Relaxed structures from a DFT study of an adlayer of atomic F on Si/Ti-terminated C54-TiSi2(131) (axes a < b < c)

They can include metastable forms and reference structures, such as a clean host or a free molecule. Learned potentials proposed many of the starting structures, and made any amorphous part.

A slab (F18Si48Ti24), relaxed in rev-vdW-DF2 with the first 36 atoms held:
90
Lattice="11.2998 0 0 -0.3276 9.7828 0 0 0 22.5" pbc="T T F"
Ti 2.534 0.134 6.02
Si -0.004 1.211 6
Si 8.731 2.317 6.04
Ti 6.192 3.394 6.02
Si 3.653 4.472 6
Si 1.088 5.578 6.04
Ti 9.849 6.655 6.02
Si 7.311 7.733 6
Si 4.746 8.839 6.04
Si 6.667 0.95 6.576
Si 4.103 2.057 6.615
Ti 1.564 3.134 6.596
Si 10.325 4.211 6.576
Si 7.76 5.317 6.615
Ti 5.221 6.395 6.596
Si 2.682 7.472 6.576
Si 0.117 8.578 6.615
Ti 8.879 9.656 6.596
Si 4.083 0.167 8.302
Si 1.518 1.274 8.342
Ti 10.279 2.351 8.322
Si 7.74 3.428 8.302
Si 5.175 4.535 8.342
Ti 2.636 5.612 8.322
Si 0.098 6.689 8.302
Si 8.832 7.796 8.342
Ti 6.294 8.873 8.322
Si 8.189 1.013 8.918
Ti 5.651 2.09 8.898
Si 3.112 3.168 8.878
Si 0.547 4.274 8.918
Ti 9.308 5.351 8.898
Si 6.769 6.428 8.878
Si 4.204 7.535 8.918
Ti 1.666 8.612 8.898
Si 10.427 9.69 8.878
Si 0.494 2.37 10.524
Si 4.164 5.662 10.527
Si 1.664 6.747 10.647
Si 7.794 8.914 10.554
Si 5.63 0.257 10.672
Ti 3.024 1.32 10.687
Si 9.296 3.497 10.684
Ti 6.704 4.59 10.661
Ti 10.328 7.861 10.704
Ti 9.714 1.015 11.234
Si 7.266 2.179 11.239
Si 4.586 3.271 11.214
Ti 2.078 4.293 11.196
Si 10.932 5.428 11.218
Si 3.239 8.659 11.205
Si 8.217 6.512 11.339
Ti 5.715 7.583 11.25
Si 0.598 9.749 11.343
Si 4.73 1.244 12.661
Si 8.301 4.406 12.728
Si 1.81 2.448 12.837
Si 5.57 5.73 12.825
Si 0.715 7.707 12.786
Si 9.143 8.925 12.894
Ti 7.154 0.467 13.021
Ti 10.796 3.671 12.958
Ti 3.179 6.898 12.969
Si 3.593 4.439 13.133
Si 11.115 1.205 13.289
Si 7.079 7.8 13.322
Ti 6.021 3.345 13.442
Ti 2.493 0.09 13.459
Ti 9.782 6.444 13.534
Si 4.457 9.116 14.227
F 2.375 1.954 14.437
F 6.106 5.296 14.427
F 0.941 8.611 14.434
F 4.109 3.659 14.542
F 9.712 8.457 14.457
F 9.823 3.146 14.732
F 4.399 7.522 14.749
F 8.252 1.294 14.758
F 2.192 6.231 14.831
F 11.13 0.916 14.886
F 0.831 4.142 14.924
Si 0.573 5.774 14.912
F 7.104 7.494 14.911
Si 8.141 2.946 15.03
F 9.143 5.871 15.141
F 5.739 9.704 15.083
F 6.419 2.741 15.332
F 3.259 9.592 15.321
F 0.307 6.139 16.436
F 8.351 3.327 16.557

A slab (F18Si48Ti24), relaxed in rev-vdW-DF2 with the first 36 atoms held:
90
Lattice="11.2998 0 0 -0.3276 9.7828 0 0 0 22.5" pbc="T T F"
Ti 2.534 0.134 6.02
Si -0.004 1.211 6
Si 8.731 2.317 6.04
Ti 6.192 3.394 6.02
Si 3.653 4.472 6
Si 1.088 5.578 6.04
Ti 9.849 6.655 6.02
Si 7.311 7.733 6
Si 4.746 8.839 6.04
Si 6.667 0.95 6.576
Si 4.103 2.057 6.615
Ti 1.564 3.134 6.596
Si 10.325 4.211 6.576
Si 7.76 5.317 6.615
Ti 5.221 6.395 6.596
Si 2.682 7.472 6.576
Si 0.117 8.578 6.615
Ti 8.879 9.656 6.596
Si 4.083 0.167 8.302
Si 1.518 1.274 8.342
Ti 10.279 2.351 8.322
Si 7.74 3.428 8.302
Si 5.175 4.535 8.342
Ti 2.636 5.612 8.322
Si 0.098 6.689 8.302
Si 8.832 7.796 8.342
Ti 6.294 8.873 8.322
Si 8.189 1.013 8.918
Ti 5.651 2.09 8.898
Si 3.112 3.168 8.878
Si 0.547 4.274 8.918
Ti 9.308 5.351 8.898
Si 6.769 6.428 8.878
Si 4.204 7.535 8.918
Ti 1.666 8.612 8.898
Si 10.427 9.69 8.878
Si 0.484 2.399 10.527
Si 4.146 5.655 10.535
Si 5.678 0.236 10.628
Si 7.81 8.896 10.563
Ti 3.036 1.331 10.672
Si 9.313 3.49 10.674
Ti 6.708 4.575 10.725
Si 1.628 6.759 10.674
Ti 10.322 7.86 10.691
Ti 9.73 1.013 11.237
Ti 2.073 4.293 11.214
Si 10.92 5.432 11.222
Si 3.233 8.679 11.169
Si 0.611 9.761 11.216
Si 7.278 2.159 11.251
Si 4.583 3.248 11.275
Ti 5.713 7.577 11.266
Si 8.224 6.509 11.371
Si 4.684 1.157 12.693
Si 0.693 7.767 12.669
Si 1.875 2.404 12.796
Si 8.453 4.275 12.82
Si 5.49 5.709 12.831
Ti 3.128 6.945 12.941
Si 9.136 8.951 12.922
Ti 7.154 0.425 12.976
Ti 10.925 3.68 12.966
Si 11.173 1.163 13.308
Si 3.49 4.486 13.285
Si 7.093 7.767 13.33
Ti 2.456 0.004 13.435
Ti 6.018 3.34 13.423
Ti 9.777 6.478 13.537
F 4.759 2.107 14.307
Si 4.346 8.999 14.273
F 2.389 1.974 14.394
F 6.124 5.255 14.395
F 0.627 0.227 14.53
F 10.485 2.171 14.543
F 9.662 8.532 14.517
F 8.182 1.283 14.765
F 2.095 6.377 14.833
F 4.391 7.441 14.841
Si 8.226 2.945 14.894
F 3.497 4.227 14.895
F 0.648 4.262 14.874
F 7.071 7.48 14.922
Si 0.493 5.928 14.954
F 5.648 9.649 15.046
F 9.111 5.929 15.146
F 3.117 9.489 15.347
F 6.704 3.063 15.514
F 9.074 3.342 16.164
F 0.289 6.2 16.508

A slab (F20Si48Ti24), relaxed in rev-vdW-DF2 with the first 36 atoms held:
92
Lattice="11.2998 0 0 -0.3276 9.7828 0 0 0 22.5" pbc="T T F"
Ti 2.534 0.134 6.02
Si -0.004 1.211 6
Si 8.731 2.317 6.04
Ti 6.192 3.394 6.02
Si 3.653 4.472 6
Si 1.088 5.578 6.04
Ti 9.849 6.655 6.02
Si 7.311 7.733 6
Si 4.746 8.839 6.04
Si 6.667 0.95 6.576
Si 4.103 2.057 6.615
Ti 1.564 3.134 6.596
Si 10.325 4.211 6.576
Si 7.76 5.317 6.615
Ti 5.221 6.395 6.596
Si 2.682 7.472 6.576
Si 0.117 8.578 6.615
Ti 8.879 9.656 6.596
Si 4.083 0.167 8.302
Si 1.518 1.274 8.342
Ti 10.279 2.351 8.322
Si 7.74 3.428 8.302
Si 5.175 4.535 8.342
Ti 2.636 5.612 8.322
Si 0.098 6.689 8.302
Si 8.832 7.796 8.342
Ti 6.294 8.873 8.322
Si 8.189 1.013 8.918
Ti 5.651 2.09 8.898
Si 3.112 3.168 8.878
Si 0.547 4.274 8.918
Ti 9.308 5.351 8.898
Si 6.769 6.428 8.878
Si 4.204 7.535 8.918
Ti 1.666 8.612 8.898
Si 10.427 9.69 8.878
Si 7.787 8.954 10.517
Si 9.238 3.435 10.599
Si 4.13 5.627 10.601
Si 1.571 6.626 10.554
Ti 10.388 7.832 10.619
Si 5.717 0.341 10.66
Ti 3.109 1.306 10.682
Si 0.58 2.363 10.689
Ti 6.677 4.693 10.832
Si 3.089 8.527 10.966
Ti 5.725 7.573 11.15
Si 4.674 3.238 11.178
Si 10.793 5.309 11.164
Si 8.278 6.542 11.241
Ti 9.758 0.985 11.281
Si 7.27 2.177 11.335
Si 0.665 9.755 11.395
Ti 2.079 4.292 11.517
Si 0.542 7.603 12.651
Si 8.918 8.428 12.69
Si 4.444 9.238 12.711
Ti 10.586 3.397 12.841
Si 8.34 4.503 12.839
Ti 3.041 6.816 12.802
Ti 7.241 0.21 13.009
Si 3.511 2.278 13.072
Si 5.647 5.979 13.117
Si -0.024 1.019 13.447
Si 0.652 5.388 13.592
Si 3.797 4.561 13.7
Ti 6.179 3.369 13.883
Si 1.359 2.842 14.025
Ti 2.167 9.596 13.994
F 6.147 1.477 14.165
F 8.544 5.591 14.226
F 0.488 8.292 14.233
F 9.319 7.863 14.317
F 2.909 7.709 14.509
F 8.485 0.948 14.593
F 3.769 1.453 14.581
F 6.506 8.619 14.849
F 10.865 0.416 14.912
Si 9.289 2.421 14.94
F 3.27 4.825 15.212
Si 6.217 7.024 15.207
F 7.827 3.143 15.312
F 0.772 5.798 15.348
F 5.761 4.249 15.434
Ti 10.101 6.282 15.444
F 1.549 2.917 15.617
F 2.194 0.019 15.73
F 7.492 6.718 16.145
F 4.986 7.087 16.197
F 9.8 2.186 16.428
F 9.741 4.89 16.433
F 10.47 7.518 16.62

A slab (F20Si48Ti24), relaxed in rev-vdW-DF2 with the first 36 atoms held:
92
Lattice="11.2998 0 0 -0.3276 9.7828 0 0 0 22.5" pbc="T T F"
Ti 2.534 0.134 6.02
Si -0.004 1.211 6
Si 8.731 2.317 6.04
Ti 6.192 3.394 6.02
Si 3.653 4.472 6
Si 1.088 5.578 6.04
Ti 9.849 6.655 6.02
Si 7.311 7.733 6
Si 4.746 8.839 6.04
Si 6.667 0.95 6.576
Si 4.103 2.057 6.615
Ti 1.564 3.134 6.596
Si 10.325 4.211 6.576
Si 7.76 5.317 6.615
Ti 5.221 6.395 6.596
Si 2.682 7.472 6.576
Si 0.117 8.578 6.615
Ti 8.879 9.656 6.596
Si 4.083 0.167 8.302
Si 1.518 1.274 8.342
Ti 10.279 2.351 8.322
Si 7.74 3.428 8.302
Si 5.175 4.535 8.342
Ti 2.636 5.612 8.322
Si 0.098 6.689 8.302
Si 8.832 7.796 8.342
Ti 6.294 8.873 8.322
Si 8.189 1.013 8.918
Ti 5.651 2.09 8.898
Si 3.112 3.168 8.878
Si 0.547 4.274 8.918
Ti 9.308 5.351 8.898
Si 6.769 6.428 8.878
Si 4.204 7.535 8.918
Ti 1.666 8.612 8.898
Si 10.427 9.69 8.878
Si 1.638 6.692 10.541
Si 7.803 8.85 10.537
Si 5.658 0.18 10.627
Ti 3.042 1.307 10.634
Si 0.524 2.419 10.597
Ti 10.356 7.81 10.562
Si 9.27 3.484 10.652
Ti 6.722 4.595 10.711
Si 4.213 5.716 10.685
Ti 9.722 1.07 11.118
Si 7.242 2.134 11.188
Si 4.603 3.256 11.203
Si 10.787 5.356 11.155
Si 3.201 8.608 11.158
Si 0.59 9.772 11.195
Ti 2.064 4.323 11.313
Si 8.275 6.484 11.335
Ti 5.759 7.566 11.625
Si 0.624 7.757 12.565
Si 9.218 8.931 12.556
Si 4.556 1.23 12.663
Si 8.255 4.268 12.792
Si 1.779 2.471 12.986
Ti 10.753 3.537 12.984
Ti 7.183 0.473 13.052
Si 11.159 1.012 13.24
Si 3.639 4.391 13.245
Ti 3.084 7.003 13.166
Si 1.002 5.559 13.318
Ti 6.031 3.175 13.391
Ti 2.1 9.73 13.498
Si 4.731 8.951 13.601
Si 7.373 7.743 13.663
Ti 9.782 6.829 13.778
Si 5.534 5.851 13.857
F 4.424 2.132 14.166
F 8.496 5.3 14.228
F 0.082 8.178 14.223
F 8.766 1.225 14.381
F 10.981 5.192 14.441
F 1.131 3.11 14.461
F 1.859 5.968 14.688
F 2.61 8.233 14.67
F 11.09 0.708 14.831
F 6.655 1.804 14.771
Si 8.291 2.734 14.834
F 3.374 4.111 14.833
F 7.313 9.031 14.767
F 9.913 3.155 14.904
F 4.382 6.49 14.908
F 2.451 0.895 15.045
F 5.991 4.565 14.959
F 6.741 6.782 14.987
F 4.883 9.087 15.202
F 9.396 7.297 15.471
F 8.003 3.043 16.36

A slab (F20Si48Ti24), relaxed in rev-vdW-DF2 with the first 36 atoms held:
92
Lattice="11.2998 0 0 -0.3276 9.7828 0 0 0 22.5" pbc="T T F"
Ti 2.534 0.134 6.02
Si -0.004 1.211 6
Si 8.731 2.317 6.04
Ti 6.192 3.394 6.02
Si 3.653 4.472 6
Si 1.088 5.578 6.04
Ti 9.849 6.655 6.02
Si 7.311 7.733 6
Si 4.746 8.839 6.04
Si 6.667 0.95 6.576
Si 4.103 2.057 6.615
Ti 1.564 3.134 6.596
Si 10.325 4.211 6.576
Si 7.76 5.317 6.615
Ti 5.221 6.395 6.596
Si 2.682 7.472 6.576
Si 0.117 8.578 6.615
Ti 8.879 9.656 6.596
Si 4.083 0.167 8.302
Si 1.518 1.274 8.342
Ti 10.279 2.351 8.322
Si 7.74 3.428 8.302
Si 5.175 4.535 8.342
Ti 2.636 5.612 8.322
Si 0.098 6.689 8.302
Si 8.832 7.796 8.342
Ti 6.294 8.873 8.322
Si 8.189 1.013 8.918
Ti 5.651 2.09 8.898
Si 3.112 3.168 8.878
Si 0.547 4.274 8.918
Ti 9.308 5.351 8.898
Si 6.769 6.428 8.878
Si 4.204 7.535 8.918
Ti 1.666 8.612 8.898
Si 10.427 9.69 8.878
Si 1.664 6.686 10.534
Si 5.679 0.188 10.623
Ti 3.042 1.301 10.614
Si 0.519 2.408 10.604
Ti 10.365 7.812 10.559
Si 7.793 8.851 10.562
Si 9.28 3.473 10.651
Ti 6.714 4.605 10.734
Si 4.225 5.709 10.688
Ti 9.713 1.045 11.134
Si 7.245 2.134 11.183
Si 4.59 3.236 11.189
Si 10.795 5.351 11.163
Si 3.218 8.628 11.162
Si 0.59 9.778 11.187
Ti 2.052 4.32 11.332
Si 8.29 6.494 11.302
Ti 5.746 7.598 11.701
Si 0.667 7.728 12.526
Si 9.231 8.876 12.591
Si 4.571 1.146 12.661
Si 8.263 4.268 12.779
Ti 7.154 0.467 13.047
Si 1.762 2.459 12.986
Ti 10.759 3.562 13.011
Ti 3.146 6.887 13.009
Si 11.131 1.005 13.268
Si 3.595 4.301 13.268
Ti 6.013 3.145 13.363
Si 1.029 5.584 13.38
Ti 2.332 0.026 13.492
Si 5.526 5.732 13.515
Ti 9.819 6.745 13.689
Si 4.661 8.904 13.79
Si 7.334 7.71 13.864
F 8.755 1.344 14.228
F 4.399 2.114 14.155
F 8.486 5.333 14.226
F 0.547 8.435 14.169
F 1.112 3.1 14.473
F 11.056 5.192 14.511
F 3.062 8.316 14.495
F 1.936 6.107 14.692
F 4.536 6.469 14.717
F 7.434 9.167 14.743
F 6.663 1.845 14.791
Si 8.271 2.803 14.821
F 6.089 4.659 14.803
F 10.989 0.73 14.862
F 9.898 3.201 14.932
F 3.378 4.131 14.873
F 2.429 0.813 15.112
F 6.996 6.953 15.267
F 5.061 9.201 15.323
F 9.762 7.38 15.358
F 7.977 3.114 16.345
